Relaxed crystal structures

TlNbCl6 (C2/c), relaxed in r2SCAN+rVV10:
{"group": "C2/c", "cell": {"a": 11.685, "b": 6.094, "c": 11.767, "beta": 101.14}, "sites": [["Tl", "4e", 0, 0.0837, 0.25], ["Nb", "4c", 0.25, 0.25, 0], ["Cl", "8f", 0.076, 0.4031, 0.8936], ["Cl", "8f", 0.1447, 0.0671, 0.5328], ["Cl", "8f", 0.2121, 0.4085, 0.1722]]}

NbCl5 (I4/m), relaxed in r2SCAN+rVV10:
{"group": "I4/m", "cell": {"a": 7.9, "c": 4.959}, "sites": [["Nb", "2a", 0, 0, 0], ["Cl", "2b", 0, 0, 0.5], ["Cl", "8h", 0.2814, 0.0811, 0]]}

NbICl4 (C2/c), relaxed in r2SCAN+rVV10:
{"group": "C2/c", "cell": {"a": 12.547, "b": 6.231, "c": 9.815, "beta": 113.01}, "sites": [["Nb", "4a", 0, 0, 0], ["I", "4e", 0, 0.2362, 0.25], ["Cl", "8f", 0.8299, 0.1749, 0.854], ["Cl", "8f", 0.1062, 0.2777, 0.9592]]}

TlNbI6 (R-3), relaxed in r2SCAN+rVV10:
{"group": "R-3", "cell": {"a": 7.402, "c": 20.403}, "sites": [["Nb", "3a", 0, 0, 0], ["Tl", "3b", 0, 0, 0.5], ["I", "18f", 0.3291, 0.2795, 0.0769]]}

AgNbCl6 (R-3), relaxed in r2SCAN+rVV10:
{"group": "R-3", "cell": {"a": 6.206, "c": 17.202}, "sites": [["Nb", "3a", 0, 0, 0], ["Ag", "3b", 0, 0, 0.5], ["Cl", "18f", 0.3216, 0.3025, 0.0789]]}
